Relaxed structures: P-3m1 BaMg2Bi2(10-11) on P-3m1 SrZn2P2(10-11)

2 cells of BaMg2Bi2(10-11) on 3 of SrZn2P2(10-11), with [1-210] along [1-10-1]; the film is strained by +4.4% and +2.7% in the plane and −1.4% along its normal. The learned potential PET-MAD placed the film on the substrate, for up to three pairs of terminations. DFT then relaxed up to 6 Å on each side of the interface, with the rest of the substrate held and the rest of the film rigid, and the same atoms of each slab alone.

The interface (12 Ba, 24 Bi, 24 Mg, 42 P, 21 Sr and 42 Zn atoms), relaxed in r2SCAN+rVV10:
165
Lattice="-6.1021 -7.9074 0 6.1021 -7.9074 0 0 0 56" pbc="T T F"
Zn -0.001 -12.853 7.121
Zn -2.035 -4.946 7.121
Zn 2.033 -4.946 7.121
P -2.035 -11.692 7.302
P 2.033 -11.692 7.302
P -0.001 -3.785 7.302
Sr -4.072 -9.452 7.451
Sr -0.004 -9.452 7.451
Sr 4.064 -9.452 7.451
P -0.004 -15.12 7.665
P -2.038 -7.213 7.665
P 2.03 -7.213 7.665
Zn -4.071 -6.171 8.548
Zn -0.003 -6.171 8.548
Zn 4.065 -6.171 8.548
Zn -2.033 -11.28 9.733
Zn 2.035 -11.28 9.733
Zn 0.001 -3.373 9.733
P -4.069 -10.125 10.454
P -0.001 -10.125 10.454
P 4.067 -10.125 10.454
Sr -0.003 -15.773 10.674
Sr -2.037 -7.866 10.674
Sr 2.031 -7.866 10.674
P -4.071 -5.596 10.883
P -0.003 -5.596 10.883
P 4.065 -5.596 10.883
Zn 0 -12.365 11.592
Zn -2.034 -4.458 11.592
Zn 2.034 -4.458 11.592
Zn -4.068 -9.669 12.874
Zn 0 -9.669 12.874
Zn 4.068 -9.669 12.874
P -2.034 -8.549 13.628
P 2.034 -8.549 13.628
P 0 -0.641 13.628
Sr -4.068 -6.279 13.81
Sr 0 -6.279 13.81
Sr 4.068 -6.279 13.81
P 0 -11.916 13.992
P -2.034 -4.009 13.992
P 2.034 -4.009 13.992
Zn -2.034 -10.796 14.746
Zn 2.034 -10.796 14.746
Zn 0 -2.888 14.746
Zn -2.034 -8.099 16.028
Zn 2.034 -8.099 16.028
Zn 0 -0.192 16.028
P -4.068 -6.979 16.782
P 0 -6.979 16.782
P 4.068 -6.979 16.782
Sr 0 -12.616 16.964
Sr -2.034 -4.709 16.964
Sr 2.034 -4.709 16.964
P -2.034 -10.346 17.146
P 2.034 -10.346 17.146
P 0 -2.439 17.146
Zn -4.068 -9.226 17.9
Zn 0 -9.226 17.9
Zn 4.068 -9.226 17.9
Zn -4.068 -6.53 19.182
Zn 0 -6.53 19.182
Zn 4.068 -6.53 19.182
P 0 -13.317 19.936
P -2.034 -5.409 19.936
P 2.034 -5.409 19.936
Sr -2.034 -11.047 20.118
Sr 2.034 -11.047 20.118
Sr 0 -3.139 20.118
P -4.068 -8.777 20.3
P 0 -8.777 20.3
P 4.068 -8.777 20.3
Zn 0 -15.564 21.054
Zn -2.034 -7.656 21.054
Zn 2.034 -7.656 21.054
Zn -0.013 -12.858 22.332
Zn -2.021 -4.985 22.339
Zn 2.038 -4.96 22.328
P 0.026 -3.833 23.043
P 2.018 -11.756 23.055
P -2.037 -11.72 23.126
Sr 4.064 -9.485 23.235
Sr -4.059 -9.453 23.288
Sr -0.006 -9.46 23.289
P -0.02 -15.104 23.447
P -2.02 -7.222 23.465
P 2.03 -7.22 23.464
Zn -4.053 -6.106 24.17
Zn 0.009 -6.073 24.194
Zn 4.029 -6.054 24.16
Zn 2.001 -11.187 25.384
Zn 0.083 -3.281 25.388
Zn -2.107 -11.18 25.547
P 4.084 -10.188 26.191
P 0.053 -10.138 26.348
P -4.12 -10.034 26.35
Sr 6.003 -7.827 26.341
Zn -2.038 -4.577 26.412
Sr 2.071 -7.831 26.489
Sr -1.998 -7.891 26.631
P -4.063 -5.715 26.562
P 0.009 -5.629 26.589
P 4.008 -5.528 26.584
Zn 0.045 -12.439 27.119
Zn 1.884 -4.305 27.361
Mg 0.533 -9.97 28.951
Mg 3.85 -5.919 29.174
Bi 3.336 -8.79 29.645
Ba -2.105 -4.511 29.705
Bi 0.346 -12.768 29.922
Ba -5.018 -8.622 29.955
Bi -1.498 -8.167 30.119
Bi 1.598 -4.255 30.169
Mg -1.836 -11.033 31.039
Mg 1.204 -7.148 30.982
Mg 3.725 -9.049 32.57
Mg 0.758 -13.044 32.782
Bi -5.73 -8.048 33.396
Bi -2.642 -4.055 33.369
Ba -2.036 -7.71 33.625
Ba 0.993 -3.785 33.641
Bi -1.443 -11.358 33.9
Bi 1.608 -7.404 33.9
Mg 1.273 -10.297 34.696
Mg 4.324 -6.343 34.696
Mg -5.347 -8.319 36.335
Mg -2.296 -4.365 36.335
Bi -2.629 -7.261 37.13
Bi 0.422 -3.307 37.13
Ba -2.013 -10.912 37.363
Ba 1.038 -6.959 37.363
Bi 1.658 -10.606 37.596
Bi 4.709 -6.653 37.596
Mg 1.324 -13.499 38.392
Mg 4.375 -9.545 38.392
Mg -2.246 -7.568 40.031
Mg 0.805 -3.614 40.031
Bi -2.579 -10.463 40.826
Bi 0.472 -6.509 40.826
Ba 1.089 -10.161 41.059
Ba 4.14 -6.207 41.059
Bi -4.393 -5.901 41.292
Bi -1.342 -1.948 41.292
Mg -4.728 -8.794 42.088
Mg -1.677 -4.84 42.088
Mg -2.195 -10.77 43.727
Mg 0.856 -6.816 43.727
Bi 0.523 -9.712 44.522
Bi 3.574 -5.758 44.522
Ba 1.139 -13.363 44.755
Ba 4.19 -9.41 44.755
Bi -4.326 -9.108 45.008
Bi -1.275 -5.154 45.008
Mg -1.594 -8.064 45.829
Mg 1.457 -4.111 45.829
Mg 1.021 -10.097 47.4
Mg 4.072 -6.143 47.4
Bi 0.595 -12.932 48.289
Bi 3.646 -8.978 48.289
Ba -4.906 -8.663 48.462
Ba -1.855 -4.709 48.462
Bi -1.237 -8.345 48.734
Bi 1.814 -4.391 48.734
Mg -1.607 -11.219 48.906
Mg 1.444 -7.265 48.906

The strained slab of P-3m1 BaMg2Bi2(10-11) alone (12 Ba, 24 Bi and 24 Mg atoms), relaxed in r2SCAN+rVV10:
60
Lattice="-6.1021 -7.9074 0 6.1021 -7.9074 0 0 0 33.6" pbc="T T F"
Mg 0.688 -9.846 7.096
Mg 3.739 -5.892 7.096
Bi 0.328 -12.726 7.264
Bi 3.379 -8.773 7.264
Ba -5.175 -8.453 7.569
Ba -2.124 -4.499 7.569
Bi -1.536 -8.121 7.684
Bi 1.515 -4.167 7.684
Mg -1.942 -10.967 8.627
Mg 1.109 -7.013 8.627
Mg 0.7 -13.016 10.194
Mg 3.751 -9.063 10.194
Bi -5.728 -8.018 11.004
Bi -2.677 -4.064 11.004
Ba -2.047 -7.727 11.241
Ba 1.004 -3.773 11.241
Bi -1.44 -11.36 11.499
Bi 1.611 -7.406 11.499
Mg 1.276 -10.299 12.295
Mg 4.327 -6.345 12.295
Mg -5.344 -8.321 13.934
Mg -2.293 -4.367 13.934
Bi -2.626 -7.263 14.729
Bi 0.425 -3.309 14.729
Ba -2.01 -10.915 14.962
Ba 1.042 -6.961 14.962
Bi 1.661 -10.608 15.195
Bi 4.713 -6.655 15.195
Mg 1.327 -13.501 15.991
Mg 4.378 -9.547 15.991
Mg -2.243 -7.57 17.63
Mg 0.808 -3.616 17.63
Bi -2.575 -10.465 18.425
Bi 0.476 -6.511 18.425
Ba 1.092 -10.163 18.658
Ba 4.143 -6.209 18.658
Bi -4.39 -5.903 18.891
Bi -1.339 -1.95 18.891
Mg -4.724 -8.796 19.687
Mg -1.673 -4.842 19.687
Mg -2.192 -10.772 21.326
Mg 0.859 -6.818 21.326
Bi 0.526 -9.714 22.121
Bi 3.577 -5.76 22.121
Ba 1.143 -13.365 22.354
Ba 4.194 -9.412 22.354
Bi -4.323 -9.11 22.608
Bi -1.272 -5.156 22.608
Mg -1.591 -8.066 23.428
Mg 1.46 -4.113 23.428
Mg 1.024 -10.099 25
Mg 4.075 -6.145 25
Bi 0.598 -12.934 25.888
Bi 3.649 -8.98 25.888
Ba -4.903 -8.665 26.061
Ba -1.852 -4.712 26.061
Bi -1.234 -8.347 26.333
Bi 1.817 -4.393 26.333
Mg -1.603 -11.221 26.505
Mg 1.448 -7.267 26.505
